Relaxed structures: AlAs0.4375Sb0.5625/InAs0.8125P0.1875 on In0.5Al0.5As(001)

Each layer is strained to the substrate's lattice, and an alloy is one quasirandom cell.

Bulk InAs0.8125P0.1875, strained in its (001) plane (InAs0.8125P0.1875), relaxed in r2SCAN+rVV10:
{"group": "Pmm2", "cell": {"a": 8.31, "b": 8.31, "c": 12.474}, "sites": [["As", "1a", 0, 0, 0.4375], ["As", "1a", 0, 0, 0.9373], ["As", "1b", 0, 0.5, 0.4373], ["As", "1b", 0, 0.5, 0.9372], ["As", "1c", 0.5, 0, 0.4378], ["As", "4i", 0.2527, 0.2507, 0.6885], ["As", "4i", 0.2533, 0.2513, 0.1865], ["In", "2e", 0.2509, 0, 0.3114], ["In", "2e", 0.256, 0, 0.8146], ["In", "2f", 0.2553, 0.5, 0.8153], ["In", "2f", 0.2558, 0.5, 0.3146], ["In", "2g", 0, 0.2502, 0.5643], ["In", "2g", 0, 0.2507, 0.0636], ["In", "2h", 0.5, 0.25, 0.0565], ["In", "2h", 0.5, 0.2551, 0.5598], ["P", "1c", 0.5, 0, 0.9377], ["P", "1d", 0.5, 0.5, 0.4375], ["P", "1d", 0.5, 0.5, 0.9377]]}

A superlattice of the two layers (24 Al, 29 As, 24 In, 4 P and 15 Sb atoms), relaxed in r2SCAN:
96
Lattice="8.3099 0 0 0 8.3099 0 0 0 36.7123" pbc="T T T"
Al 8.302 4.16 0.643
Al 0.079 0.001 0.74
Al 4.161 4.184 0.657
Al 4.072 8.285 0.749
As 2.066 0.021 2.196
Sb 2.067 4.146 2.213
Sb 6.241 0.013 2.267
Sb 6.243 4.137 2.264
Al 2.067 6.346 3.64
Al 2.009 1.978 3.711
Al 6.233 6.231 3.831
Al 6.339 2.072 3.894
As 0.084 2.057 5.262
Sb 4.108 2.062 5.309
Sb 0.065 6.242 5.324
Sb 4.08 6.247 5.323
Al 0.11 0.123 6.783
Al 0.125 4.022 6.763
Al 4.033 0.006 6.921
Al 4.017 4.148 6.898
As 2.026 0.037 8.326
Sb 6.269 0.039 8.301
As 2.025 4.115 8.327
Sb 6.267 4.117 8.302
Al 1.974 6.233 9.643
Al 2.058 2.074 9.746
Al 6.366 6.247 9.837
Al 6.233 2.063 9.942
As 0.055 2.063 11.205
As 4.086 2.05 11.192
Sb 4.108 6.247 11.213
As 0.08 6.256 11.213
Al 0.043 4.154 12.528
Al 0.113 0.013 12.612
Al 4.119 4.021 12.639
Al 4.025 0.122 12.721
Sb 6.261 0.048 14.13
Sb 6.274 4.1 14.132
As 2.03 0.064 14.169
Sb 2.04 4.121 14.21
Al 2.078 6.363 15.586
Al 1.949 1.975 15.744
Al 6.216 6.231 15.652
Al 6.383 2.069 15.809
Sb 4.149 2.053 17.194
Sb 0.012 6.251 17.183
Sb 4.127 6.258 17.205
As 0.029 2.046 17.269
In 0.027 4.1 18.905
In 4.166 0.009 19.024
In 8.304 0.041 18.955
In 4.127 4.145 18.974
As 2.062 -0.001 20.547
As 2.059 4.152 20.543
As 6.25 4.154 20.492
As 6.253 0.001 20.56
In 2.07 2.076 22.109
In 6.241 2.097 22.095
In 2.096 6.231 22.125
In 6.218 6.213 22.112
P 4.16 6.228 23.619
As 4.159 2.081 23.653
As 8.307 2.081 23.683
As 8.308 6.227 23.678
In 4.156 4.205 25.164
In 4.158 8.259 25.158
In 8.308 8.308 25.248
In 0.001 4.156 25.255
As 2.109 4.162 26.777
As 6.202 4.162 26.777
As 2.109 8.303 26.776
As 6.203 8.303 26.777
In 2.127 2.08 28.345
In 6.184 2.078 28.342
In 2.123 6.23 28.355
In 6.188 6.231 28.351
P 4.158 2.085 29.871
As 8.308 2.084 29.876
P 4.158 6.228 29.871
As 8.308 6.226 29.866
In 4.153 0.001 31.33
In 4.168 4.156 31.354
In 0.003 8.298 31.433
In 8.297 4.167 31.457
As 6.198 8.294 32.944
As 2.112 4.174 32.958
As 6.197 4.174 33.004
As 2.113 8.293 32.95
In 6.217 2.049 34.515
In 2.091 2.077 34.488
In 2.144 6.236 34.552
In 6.165 6.267 34.578
As 0.011 2.055 36.071
As 4.142 2.055 36.104
As 0.011 6.262 36.073
P 4.142 6.257 36.15
